Relaxed structures from a DFT study of Si on N's site in GaN (P63mc)

They can include metastable forms and reference structures, such as a clean host or a free molecule. Learned potentials proposed many of the starting structures, and made any amorphous part.

A periodic cell (Ga78N77Si, charge -1), relaxed in HSE06:
156
Lattice="11.1438 -2.7574 5.1846 -1.592 -8.2721 10.3692 6.3679 -5.5148 -10.3692" pbc="T T T"
N 7.959 -6.452 -8.451
Ga 6.368 -7.344 -7.782
N 4.722 -4.623 -5.945
N 9.554 -7.355 -5.819
N 12.731 -7.358 -5.842
N 6.367 -7.335 -5.825
Ga 6.366 -9.171 -5.183
Ga 4.77 -6.41 -5.186
Ga 7.966 -6.414 -5.181
Ga 11.146 -6.435 -5.189
N 15.929 -9.2 -3.272
Si 6.366 -3.677 -3.25
N 6.358 -9.172 -3.233
N 9.574 -9.221 -3.241
N 12.748 -9.188 -3.241
N 4.702 -6.52 -3.236
N 8.024 -6.522 -3.231
N 11.166 -6.443 -3.231
N 3.062 -3.687 -3.233
Ga 15.901 -7.362 -2.674
Ga 4.776 -10.105 -2.605
Ga 7.952 -10.081 -2.607
Ga 11.161 -10.109 -2.594
Ga 14.344 -10.089 -2.596
Ga 9.593 -7.401 -2.592
Ga 12.751 -7.355 -2.596
Ga 6.361 -7.318 -2.601
Ga 4.572 -4.705 -2.504
Ga 8.159 -4.704 -2.502
N 4.776 -10.103 -0.651
N 7.962 -10.096 -0.657
N 6.372 -12.867 -0.649
N 11.147 -10.111 -0.639
N 14.326 -10.106 -0.645
N 3.164 -7.361 -0.639
N 9.56 -7.367 -0.635
N 12.733 -7.356 -0.644
N 6.363 -7.337 -0.642
N 11.171 -4.599 -0.628
N 3.19 -1.843 -0.641
N 4.71 -4.629 -0.546
N 8.024 -4.627 -0.544
Ga 6.365 -3.677 -0.072
Ga 4.779 -11.944 -0.022
Ga 7.962 -11.93 -0.022
Ga 11.144 -11.947 0.001
Ga 14.331 -11.938 0
Ga 6.374 -9.177 -0.028
Ga 9.556 -9.197 0.004
Ga 12.736 -9.19 0
Ga 4.76 -6.458 0.03
Ga 7.967 -6.458 0.029
Ga 11.145 -6.439 0.001
Ga 14.34 -6.448 0
Ga 3.153 -3.672 0.032
Ga 1.593 -0.928 -0.027
N 14.305 -11.984 1.949
N 4.783 -11.942 1.926
N 7.975 -11.935 1.921
N 3.179 -9.179 1.922
N 6.387 -9.179 1.918
N 6.361 -3.681 1.922
N 9.533 -14.698 1.973
N 11.135 -11.955 1.954
N 9.542 -9.197 1.959
N 12.706 -9.204 1.957
N 4.769 -6.45 1.976
N 1.589 -6.427 1.96
N 7.945 -6.446 1.975
N 11.093 -6.436 1.953
N 3.169 -3.671 1.979
N 9.562 -3.669 1.977
Ga 6.396 -12.883 2.516
Ga 4.785 -10.075 2.517
Ga 9.545 -12.864 2.6
Ga 12.719 -12.881 2.59
Ga 14.282 -10.159 2.592
Ga 7.95 -10.113 2.593
Ga 11.125 -10.121 2.598
Ga 3.175 -7.355 2.6
Ga 6.36 -7.36 2.606
Ga 9.527 -7.361 2.605
Ga 12.662 -7.362 2.599
Ga 1.584 -4.592 2.603
Ga 4.777 -4.596 2.574
Ga 7.951 -4.592 2.567
Ga 11.149 -4.601 2.588
Ga 6.357 -1.85 2.568
Ga 3.174 -1.835 2.605
N 6.427 -12.898 4.429
N 4.781 -10.041 4.431
N 14.329 -15.623 4.544
N 9.559 -12.867 4.548
N 12.727 -12.868 4.535
N 1.613 -10.117 4.548
N 3.177 -7.342 4.548
N 4.779 -4.595 4.534
N 7.956 -4.594 4.526
N 11.145 -4.606 4.535
N 7.949 -10.116 4.55
N 11.133 -10.112 4.553
N 9.542 -7.36 4.557
N 12.711 -7.356 4.556
N 6.368 -7.348 4.552
N 1.586 -4.586 4.552
Ga 4.778 -11.945 4.913
Ga 12.723 -14.705 5.158
Ga 7.95 -11.962 5.19
Ga 14.315 -11.952 5.167
Ga 11.144 -11.95 5.19
Ga 3.206 -9.191 5.187
Ga 6.353 -9.194 5.193
Ga 9.538 -9.198 5.197
Ga 12.725 -9.193 5.192
Ga 1.589 -6.425 5.184
Ga 4.775 -6.43 5.179
Ga 7.955 -6.427 5.182
Ga 11.129 -6.436 5.194
Ga 3.189 -3.677 5.177
Ga 6.368 -3.677 5.172
Ga 9.551 -3.685 5.154
N 12.726 -14.696 7.101
N 8.079 -11.957 7.142
N 11.192 -11.944 7.141
N 9.554 -9.19 7.149
N 3.138 -9.086 7.137
N 6.42 -9.091 7.143
N 1.567 -6.394 7.133
N 4.784 -6.418 7.136
N 7.986 -6.397 7.134
N 11.141 -6.43 7.145
Ga 9.625 -12.875 7.784
Ga 12.765 -12.873 7.777
Ga 1.612 -10.121 7.77
Ga 7.947 -10.12 7.779
Ga 11.145 -10.11 7.78
Ga 0.001 -7.351 7.766
Ga 3.16 -7.287 7.773
Ga 6.399 -7.293 7.78
Ga 9.552 -7.35 7.778
Ga 4.777 -9.882 7.866
N 7.961 -10.11 9.74
N 11.147 -10.112 9.734
N 3.181 -7.334 9.727
N 6.375 -7.337 9.736
N 9.554 -7.347 9.733
N 4.774 -10.039 9.823
Ga 11.169 -11.954 10.377
Ga 7.993 -11.944 10.4
Ga 3.164 -9.167 10.396
Ga 6.385 -9.172 10.397
Ga 9.555 -9.188 10.365
N 11.148 -11.949 12.328
N 6.37 -9.198 12.343
N 9.552 -9.188 12.32
Ga 7.965 -10.106 12.966

A periodic cell (Ga78N77Si, net moment 1 μB), relaxed in HSE06:
156
Lattice="11.1438 -2.7574 5.1846 -1.592 -8.2721 10.3692 6.3679 -5.5148 -10.3692" pbc="T T T"
N 7.956 -6.436 -8.416
Ga 6.353 -7.355 -7.799
N 6.354 -7.354 -5.856
N 4.758 -4.606 -5.854
N 9.572 -7.366 -5.85
N 12.732 -7.338 -5.79
Ga 7.963 -6.466 -5.265
Ga 6.375 -9.175 -5.186
Ga 9.551 -9.191 -5.175
Ga 4.78 -6.431 -5.189
Ga 11.134 -6.427 -5.176
N 7.965 -6.497 -3.345
N 6.317 -3.642 -3.344
N 6.368 -9.192 -3.234
N 9.555 -9.201 -3.227
N 12.734 -9.189 -3.231
N 15.907 -9.198 -3.248
N 4.788 -6.426 -3.23
N 11.131 -6.429 -3.22
N 3.18 -3.675 -3.233
Ga 7.965 -4.595 -2.907
Ga 4.779 -10.102 -2.593
Ga 7.959 -10.109 -2.594
Ga 11.149 -10.117 -2.595
Ga 14.322 -10.113 -2.593
Ga 9.538 -7.358 -2.592
Ga 12.726 -7.352 -2.589
Ga 15.904 -7.363 -2.613
Ga 6.387 -7.346 -2.599
Ga 4.79 -4.581 -2.601
Si 7.939 -4.615 -0.685
N 6.356 -12.869 -0.637
N 4.757 -10.131 -0.642
N 7.955 -10.117 -0.639
N 11.178 -10.146 -0.644
N 14.333 -10.107 -0.638
N 9.612 -7.465 -0.638
N 6.349 -7.413 -0.639
N 12.736 -7.352 -0.634
N 3.196 -7.343 -0.635
N 4.729 -4.575 -0.637
N 11.198 -4.591 -0.636
N 3.167 -1.83 -0.637
Ga 4.764 -11.957 0.005
Ga 11.159 -11.967 -0.006
Ga 7.943 -11.941 -0.002
Ga 14.33 -11.941 0.001
Ga 9.589 -9.267 0.001
Ga 3.183 -9.183 -0.006
Ga 6.345 -9.231 -0.005
Ga 12.743 -9.193 -0.001
Ga 4.798 -6.421 0.006
Ga 11.136 -6.447 0.005
Ga 14.329 -6.439 -0.003
Ga 3.139 -3.673 -0.001
Ga 1.58 -0.917 0.005
Ga 8.007 -6.689 0.116
Ga 6.181 -3.496 0.125
N 9.544 -14.695 1.948
N 11.152 -11.954 1.947
N 3.181 -9.186 1.946
N 6.361 -9.2 1.945
N 4.766 -11.952 1.954
N 7.956 -11.945 1.95
N 14.332 -11.943 1.955
N 9.567 -9.21 1.955
N 12.742 -9.195 1.955
N 1.592 -6.432 1.955
N 4.78 -6.431 1.963
N 11.139 -6.438 1.962
N 3.17 -3.681 1.951
N 9.589 -3.655 2.042
N 7.962 -6.506 2.053
N 6.312 -3.639 2.054
Ga 6.364 -12.867 2.577
Ga 9.556 -12.862 2.577
Ga 12.741 -12.863 2.592
Ga 4.77 -10.107 2.575
Ga 7.96 -10.102 2.577
Ga 11.157 -10.122 2.596
Ga 14.341 -10.102 2.595
Ga 3.184 -7.351 2.59
Ga 6.346 -7.377 2.631
Ga 9.574 -7.384 2.635
Ga 12.739 -7.357 2.587
Ga 1.584 -4.596 2.598
Ga 4.745 -4.603 2.631
Ga 7.942 -4.61 2.556
Ga 11.17 -4.615 2.631
Ga 3.187 -1.842 2.577
Ga 6.355 -1.802 2.639
N 6.37 -12.865 4.528
N 9.571 -12.874 4.52
N 12.739 -12.863 4.545
N 1.618 -10.114 4.543
N 4.78 -10.091 4.517
N 7.965 -10.088 4.521
N 11.149 -10.114 4.55
N 12.714 -7.358 4.541
N 3.183 -7.35 4.545
N 1.592 -4.59 4.549
N 7.949 -4.602 4.529
N 14.314 -15.622 4.571
N 6.354 -7.363 4.575
N 9.556 -7.362 4.576
N 4.766 -4.605 4.574
N 11.141 -4.605 4.569
Ga 4.745 -11.932 5.104
Ga 7.99 -11.93 5.104
Ga 12.728 -14.693 5.201
Ga 11.148 -11.95 5.186
Ga 3.198 -9.185 5.184
Ga 6.37 -9.201 5.191
Ga 9.557 -9.199 5.195
Ga 12.741 -9.193 5.185
Ga 1.601 -6.426 5.186
Ga 4.771 -6.44 5.203
Ga 7.953 -6.436 5.18
Ga 11.137 -6.443 5.199
Ga 6.366 -3.677 5.181
Ga 9.534 -3.686 5.171
N 8.016 -11.917 7.027
N 12.725 -14.701 7.145
N 11.148 -11.949 7.14
N 3.181 -9.183 7.135
N 6.371 -9.205 7.146
N 9.556 -9.191 7.146
N 1.587 -6.433 7.138
N 7.955 -6.436 7.138
N 11.141 -6.439 7.142
N 4.777 -6.443 7.15
Ga 9.542 -12.858 7.765
Ga 12.739 -12.865 7.775
Ga 1.599 -10.111 7.776
Ga 4.77 -10.119 7.772
Ga 7.965 -10.125 7.767
Ga 11.147 -10.111 7.777
Ga -0.001 -7.351 7.779
Ga 6.371 -7.364 7.779
Ga 9.547 -7.351 7.774
Ga 3.179 -7.349 7.777
N 7.999 -10.054 9.733
N 11.154 -10.105 9.735
N 4.716 -10.001 9.727
N 6.383 -7.361 9.733
N 3.166 -7.314 9.728
N 9.562 -7.326 9.728
Ga 11.201 -11.943 10.374
Ga 6.362 -9.193 10.375
Ga 3.137 -9.13 10.368
Ga 9.589 -9.139 10.373
Ga 8.206 -11.794 10.515
N 11.147 -11.949 12.327
N 6.365 -9.193 12.333
N 9.552 -9.186 12.327
Ga 7.958 -10.078 13.003

A periodic cell (Ga78N77Si, charge +1, net moment 2 μB), relaxed in HSE06:
156
Lattice="11.1438 -2.7574 5.1846 -1.592 -8.2721 10.3692 6.3679 -5.5148 -10.3692" pbc="T T T"
N 7.955 -6.437 -8.411
Ga 6.371 -7.364 -7.774
N 6.376 -7.368 -5.82
N 9.557 -7.333 -5.825
N 12.737 -7.349 -5.819
N 4.797 -4.614 -5.829
Ga 6.372 -9.194 -5.17
Ga 9.591 -9.144 -5.179
Ga 4.79 -6.444 -5.19
Ga 7.959 -6.43 -5.185
Ga 11.148 -6.423 -5.189
N 6.368 -9.195 -3.219
N 9.554 -9.188 -3.227
N 12.735 -9.19 -3.229
N 15.921 -9.199 -3.216
N 4.783 -6.436 -3.24
N 7.962 -6.431 -3.231
N 11.143 -6.435 -3.234
N 3.196 -3.681 -3.236
N 6.371 -3.679 -3.231
Ga 11.147 -10.108 -2.589
Ga 14.326 -10.108 -2.594
Ga 12.735 -7.352 -2.597
Ga 15.925 -7.357 -2.597
Ga 6.371 -7.346 -2.592
Ga 9.553 -7.346 -2.597
Ga 4.785 -4.604 -2.591
Ga 7.966 -4.592 -2.594
Ga 4.772 -10.073 -2.541
Ga 7.964 -10.073 -2.541
N 3.205 -7.362 -0.668
N 6.361 -12.873 -0.647
N 4.774 -10.101 -0.608
N 7.951 -10.105 -0.609
N 11.139 -10.111 -0.636
N 14.322 -10.09 -0.642
N 6.369 -7.351 -0.641
N 9.534 -7.369 -0.645
N 12.734 -7.353 -0.639
N 4.777 -4.599 -0.639
N 7.964 -4.591 -0.639
N 11.12 -4.635 -0.645
N 3.185 -1.844 -0.61
Ga 7.949 -11.955 -0.006
Ga 4.776 -11.949 0.005
Ga 11.141 -11.944 0.008
Ga 14.295 -11.904 -0.004
Ga 6.362 -9.179 0.019
Ga 9.546 -9.199 0.008
Ga 12.728 -9.188 -0.003
Ga 11.117 -6.483 -0.006
Ga 14.357 -6.49 -0.001
Ga 4.78 -6.435 -0.002
Ga 7.954 -6.43 -0.005
Ga 3.188 -3.683 0.01
Ga 6.366 -3.683 0.001
Ga 9.547 -3.677 0.012
Ga 1.586 -0.921 0.005
N 1.646 -6.405 1.842
N 7.949 -11.956 1.941
N 14.33 -11.947 1.942
N 12.737 -9.187 1.948
N 7.957 -6.43 1.945
N 11.14 -6.433 1.941
N 9.55 -14.713 1.96
N 11.145 -11.952 1.956
N 4.775 -11.947 1.957
N 3.172 -9.185 1.963
N 6.356 -9.186 1.961
N 9.546 -9.193 1.956
N 4.781 -6.433 1.954
N 3.187 -3.677 1.961
N 6.368 -3.676 1.955
N 9.553 -3.676 1.964
Ga 6.363 -12.87 2.593
Ga 9.54 -12.871 2.57
Ga 12.743 -12.874 2.577
Ga 4.767 -10.109 2.595
Ga 7.944 -10.12 2.57
Ga 11.144 -10.109 2.576
Ga 14.335 -10.107 2.573
Ga 6.371 -7.351 2.59
Ga 3.18 -7.342 2.574
Ga 9.546 -7.349 2.574
Ga 12.737 -7.343 2.575
Ga 1.601 -4.61 2.578
Ga 4.779 -4.596 2.592
Ga 7.952 -4.598 2.594
Ga 11.11 -4.619 2.644
Ga 3.18 -1.837 2.591
Ga 6.359 -1.841 2.6
N 6.367 -12.868 4.547
N 9.536 -12.873 4.514
N 12.757 -12.882 4.52
N 1.612 -10.155 4.545
N 7.938 -10.123 4.515
N 11.146 -10.108 4.531
N 6.394 -7.357 4.543
N 3.238 -7.348 4.547
N 9.557 -7.333 4.517
N 12.741 -7.329 4.518
N 1.625 -4.56 4.549
N 7.96 -4.593 4.548
N 14.32 -15.635 4.579
N 4.767 -10.109 4.55
N 4.786 -4.591 4.55
N 11.133 -4.604 4.578
Ga 11.145 -11.984 5.093
Ga 9.517 -9.175 5.092
Ga 12.77 -9.172 5.096
Ga 12.734 -14.706 5.195
Ga 4.782 -11.949 5.184
Ga 7.96 -11.949 5.174
Ga 14.321 -11.943 5.19
Ga 3.185 -9.193 5.197
Ga 6.365 -9.196 5.178
Ga 4.84 -6.426 5.191
Ga 7.975 -6.429 5.183
Ga 11.148 -6.445 5.19
Ga 6.377 -3.669 5.187
Ga 9.546 -3.684 5.209
Ga 1.864 -6.282 5.354
N 11.144 -12.011 7.023
N 9.497 -9.162 7.022
N 12.738 -14.71 7.146
N 7.967 -11.944 7.136
N 3.179 -9.19 7.148
N 6.362 -9.192 7.135
N 11.147 -6.45 7.147
N 4.783 -6.434 7.143
N 7.962 -6.43 7.138
N 1.636 -6.411 7.24
Ga 11.142 -10.111 7.412
Ga 9.563 -12.864 7.752
Ga 12.722 -12.867 7.759
Ga 1.622 -10.135 7.826
Ga 4.778 -10.117 7.771
Ga 7.965 -10.102 7.752
Ga -0.002 -7.356 7.767
Ga 3.221 -7.37 7.828
Ga 6.377 -7.355 7.774
Ga 9.549 -7.366 7.756
Si 11.147 -10.109 9.648
N 4.752 -10.12 9.724
N 7.909 -10.107 9.725
N 6.362 -7.352 9.732
N 9.526 -7.316 9.727
N 3.189 -7.361 9.761
Ga 3.177 -9.2 10.388
Ga 6.306 -9.189 10.37
Ga 11.142 -12.263 10.534
Ga 9.279 -9.037 10.534
N 6.36 -9.199 12.319
N 11.141 -12.002 12.419
N 9.506 -9.168 12.419
Ga 7.923 -10.128 13.014

A periodic cell (Ga78N77Si, charge +2, net moment 1 μB), relaxed in HSE06:
156
Lattice="11.1438 -2.7574 5.1846 -1.592 -8.2721 10.3692 6.3679 -5.5148 -10.3692" pbc="T T T"
N 7.951 -6.444 -8.419
Ga 6.376 -7.376 -7.77
N 12.734 -7.386 -5.86
N 6.371 -7.366 -5.818
N 9.536 -7.357 -5.847
N 4.781 -4.636 -5.834
Ga 6.374 -9.186 -5.153
Ga 9.576 -9.173 -5.179
Ga 4.782 -6.459 -5.18
Ga 11.14 -6.495 -5.245
Ga 7.953 -6.437 -5.191
N 11.131 -6.536 -3.305
N 14.34 -6.547 -3.299
N 3.159 -3.639 -3.255
N 6.37 -9.17 -3.204
N 9.56 -9.201 -3.228
N 12.739 -9.233 -3.245
N 15.932 -9.239 -3.242
N 4.765 -6.416 -3.229
N 7.96 -6.431 -3.235
N 6.34 -3.669 -3.244
Ga 11.143 -10.128 -2.582
Ga 14.332 -10.134 -2.594
Ga 9.527 -7.391 -2.592
Ga 12.732 -7.411 -2.617
Ga 15.942 -7.422 -2.597
Ga 6.359 -7.33 -2.584
Ga 4.75 -4.572 -2.599
Ga 7.906 -4.598 -2.602
Ga 7.971 -10.051 -2.525
Ga 4.766 -10.04 -2.542
N 11.146 -4.765 -0.821
N 12.727 -7.405 -0.665
N 7.988 -4.592 -0.655
N 3.161 -1.827 -0.674
N 4.786 -10.085 -0.602
N 7.958 -10.09 -0.582
N 11.135 -10.129 -0.623
N 14.323 -10.11 -0.639
N 9.537 -7.383 -0.641
N 3.184 -7.334 -0.637
N 6.367 -7.336 -0.632
N 4.775 -4.586 -0.649
N 6.367 -12.832 -0.536
Ga 11.142 -11.959 0.024
Ga 4.753 -11.928 0.027
Ga 7.977 -11.929 0.042
Ga 14.305 -11.924 0.015
Ga 3.211 -9.161 -0.021
Ga 6.374 -9.165 0.03
Ga 9.556 -9.202 0.031
Ga 12.726 -9.224 0.004
Ga 11.137 -6.525 -0.006
Ga 14.325 -6.536 -0.007
Ga 4.783 -6.415 0.001
Ga 7.965 -6.431 -0.003
Ga 3.185 -3.662 -0.019
Ga 6.376 -3.679 -0.016
Ga 1.585 -0.915 0
N 3.237 -9.172 1.927
N 7.97 -6.432 1.948
N 11.153 -6.395 1.931
N 3.181 -3.691 1.939
N 6.375 -3.69 1.934
N 9.567 -3.666 1.909
N 9.538 -14.718 1.953
N 11.143 -11.951 1.996
N 4.759 -11.947 1.973
N 7.964 -11.941 1.993
N 14.312 -11.919 1.973
N 6.383 -9.179 1.977
N 9.571 -9.179 1.988
N 12.722 -9.176 1.966
N 1.593 -6.456 1.98
N 4.777 -6.434 1.953
Ga 11.179 -4.531 2.537
Ga 6.36 -12.878 2.58
Ga 9.542 -12.885 2.585
Ga 12.746 -12.877 2.588
Ga 4.817 -10.113 2.603
Ga 7.969 -10.095 2.601
Ga 11.148 -10.107 2.608
Ga 14.321 -10.081 2.592
Ga 3.208 -7.348 2.615
Ga 6.379 -7.339 2.598
Ga 9.565 -7.326 2.594
Ga 12.728 -7.329 2.585
Ga 1.597 -4.587 2.607
Ga 4.781 -4.595 2.585
Ga 7.976 -4.595 2.571
Ga 3.168 -1.852 2.576
Ga 6.358 -1.858 2.563
N 14.341 -15.65 4.546
N 6.348 -12.873 4.532
N 4.739 -10.108 4.549
N 6.385 -7.354 4.549
N 12.736 -7.353 4.541
N 4.778 -4.603 4.541
N 7.975 -4.607 4.528
N 11.16 -4.594 4.507
N 9.538 -12.887 4.577
N 12.753 -12.891 4.581
N 7.946 -10.099 4.555
N 11.144 -10.136 4.622
N 9.568 -7.355 4.551
N 3.214 -7.346 4.555
N 1.61 -4.56 4.557
Ga 12.736 -14.776 5.132
Ga 11.144 -12.003 5.065
Ga 7.915 -11.937 5.139
Ga 4.756 -11.955 5.173
Ga 3.134 -9.188 5.165
Ga 6.341 -9.184 5.19
Ga 9.525 -9.179 5.172
Ga 12.758 -9.173 5.172
Ga 4.813 -6.435 5.198
Ga 7.972 -6.437 5.185
Ga 11.154 -6.422 5.177
Ga 6.379 -3.706 5.17
Ga 9.568 -3.701 5.174
Ga 1.726 -6.312 5.306
N 7.895 -11.933 7.092
N 3.159 -9.174 7.109
N 6.354 -9.193 7.141
N 7.968 -6.459 7.141
N 11.151 -6.456 7.138
N 4.785 -6.445 7.149
N 9.548 -9.214 7.166
N 1.643 -6.36 7.275
N 11.143 -12.075 7.407
Ga 11.143 -10.128 7.55
Ga 9.336 -13.02 7.587
Ga 12.949 -13.032 7.598
Ga 1.546 -10.044 7.725
Ga 4.747 -10.106 7.761
Ga 7.928 -10.111 7.788
Ga 6.371 -7.358 7.789
Ga 3.202 -7.348 7.819
Ga 9.559 -7.344 7.796
Ga -0.003 -7.214 7.934
Si 11.142 -12.358 9.27
N 12.727 -13.042 9.556
N 4.749 -10.113 9.717
N 7.926 -10.103 9.73
N 6.365 -7.356 9.748
N 9.537 -7.309 9.747
N 3.186 -7.359 9.769
Ga 7.998 -11.947 10.336
Ga 3.16 -9.202 10.364
Ga 6.323 -9.196 10.37
Ga 9.419 -9.069 10.476
Ga 11.144 -10.658 10.604
N 11.137 -11.75 12.318
N 6.356 -9.193 12.326
N 9.497 -9.108 12.444
Ga 7.947 -10.113 12.973

A periodic cell (Ga78N77Si, charge +4, net moment 1 μB), relaxed in HSE06:
156
Lattice="11.1438 -2.7574 5.1846 -1.592 -8.2721 10.3692 6.3679 -5.5148 -10.3692" pbc="T T T"
N 7.955 -6.442 -8.396
Ga 6.369 -7.361 -7.767
N 12.736 -7.378 -5.851
N 6.368 -7.35 -5.818
N 9.54 -7.349 -5.836
N 4.77 -4.612 -5.821
Ga 6.372 -9.155 -5.161
Ga 9.583 -9.155 -5.181
Ga 11.145 -6.486 -5.23
Ga 4.78 -6.442 -5.179
Ga 7.954 -6.428 -5.187
N 11.133 -6.508 -3.284
N 14.331 -6.51 -3.282
N 6.373 -9.181 -3.217
N 9.551 -9.211 -3.231
N 12.729 -9.218 -3.24
N 15.922 -9.218 -3.231
N 4.772 -6.422 -3.231
N 7.961 -6.434 -3.232
N 6.343 -3.672 -3.237
N 3.165 -3.647 -3.234
Ga 4.784 -10.057 -2.56
Ga 11.143 -10.125 -2.581
Ga 14.325 -10.12 -2.597
Ga 9.527 -7.386 -2.592
Ga 12.73 -7.397 -2.607
Ga 15.929 -7.404 -2.58
Ga 6.362 -7.332 -2.585
Ga 4.76 -4.586 -2.589
Ga 7.909 -4.602 -2.601
Ga 7.963 -10.061 -2.543
N 11.154 -4.715 -0.761
N 12.729 -7.381 -0.654
N 3.196 -7.345 -0.65
N 7.985 -4.594 -0.652
N 4.787 -10.109 -0.626
N 7.961 -10.108 -0.607
N 11.139 -10.127 -0.622
N 14.325 -10.099 -0.642
N 9.545 -7.372 -0.641
N 6.371 -7.348 -0.636
N 4.779 -4.592 -0.641
N 3.178 -1.832 -0.633
N 6.368 -12.829 -0.458
Ga 11.146 -11.956 0.022
Ga 14.3 -11.904 0
Ga 3.218 -9.166 -0.03
Ga 6.375 -9.177 0.019
Ga 9.555 -9.199 0.017
Ga 12.729 -9.211 0
Ga 11.137 -6.52 0.017
Ga 14.322 -6.522 0.021
Ga 4.791 -6.423 0.001
Ga 7.961 -6.437 -0.001
Ga 3.195 -3.669 -0.001
Ga 6.374 -3.686 -0.006
Ga 9.561 -3.695 -0.008
Ga 1.59 -0.934 0.036
Ga 4.739 -11.925 0.069
Ga 7.992 -11.923 0.076
N 3.232 -9.17 1.923
N 7.963 -6.433 1.948
N 11.153 -6.407 1.948
N 6.375 -3.689 1.942
N 9.572 -3.682 1.926
N 9.551 -14.719 1.958
N 11.15 -11.953 2.01
N 4.752 -11.941 1.997
N 7.964 -11.939 2.007
N 14.335 -11.942 1.954
N 6.377 -9.184 1.964
N 9.561 -9.179 1.977
N 12.734 -9.18 1.964
N 1.608 -6.434 1.951
N 4.773 -6.436 1.957
N 3.186 -3.686 1.951
Ga 6.356 -12.875 2.594
Ga 9.531 -12.894 2.574
Ga 12.769 -12.891 2.559
Ga 4.815 -10.108 2.61
Ga 7.962 -10.093 2.6
Ga 11.148 -10.086 2.573
Ga 14.334 -10.093 2.582
Ga 3.202 -7.348 2.591
Ga 6.373 -7.345 2.592
Ga 9.552 -7.329 2.591
Ga 12.733 -7.336 2.595
Ga 1.595 -4.572 2.581
Ga 4.781 -4.597 2.587
Ga 7.963 -4.602 2.583
Ga 11.149 -4.575 2.601
Ga 6.366 -1.861 2.571
Ga 3.176 -1.849 2.585
N 14.346 -15.641 4.545
N 6.347 -12.866 4.542
N 6.361 -7.354 4.547
N 9.553 -7.34 4.545
N 12.738 -7.341 4.544
N 1.592 -4.552 4.54
N 4.767 -4.607 4.544
N 7.967 -4.598 4.535
N 11.153 -4.594 4.546
N 9.531 -12.885 4.572
N 12.765 -12.893 4.56
N 4.739 -10.101 4.556
N 7.935 -10.097 4.55
N 11.143 -10.109 4.625
N 3.143 -7.361 4.552
Ga 11.148 -11.987 4.856
Ga 12.735 -14.769 5.143
Ga 7.913 -11.932 5.142
Ga 9.497 -9.158 5.142
Ga 12.787 -9.158 5.141
Ga 4.758 -11.953 5.182
Ga 3.161 -9.2 5.193
Ga 6.34 -9.182 5.195
Ga 4.801 -6.432 5.197
Ga 7.954 -6.427 5.182
Ga 11.147 -6.426 5.184
Ga 6.372 -3.7 5.175
Ga 9.558 -3.695 5.191
Ga 1.784 -6.249 5.288
N 7.901 -11.93 7.099
N 3.159 -9.186 7.128
N 6.357 -9.192 7.149
N 9.531 -9.191 7.138
N 4.765 -6.446 7.145
N 7.953 -6.446 7.138
N 11.145 -6.444 7.139
N 1.591 -6.422 7.21
N -0.002 -9.034 7.293
Ga 11.142 -10.092 7.37
Ga 9.35 -12.991 7.607
Ga 12.932 -12.995 7.618
N 11.141 -12 7.576
Ga 1.582 -10.089 7.791
Ga 4.761 -10.116 7.771
Ga 7.936 -10.11 7.766
Ga 3.206 -7.368 7.823
Ga 6.364 -7.355 7.784
Ga 9.551 -7.326 7.763
Ga 0.002 -7.223 8.065
Si 11.137 -12.353 9.314
N 12.713 -12.983 9.617
N 4.772 -10.117 9.723
N 7.996 -10.121 9.727
N 6.372 -7.361 9.747
N 9.552 -7.303 9.723
N 3.184 -7.357 9.766
Ga 3.179 -9.204 10.378
Ga 6.336 -9.2 10.366
Ga 9.353 -9.004 10.456
Ga 11.141 -10.765 10.902
N 6.381 -9.208 12.316
N 9.557 -9.18 12.376
Ga 7.949 -10.14 12.98
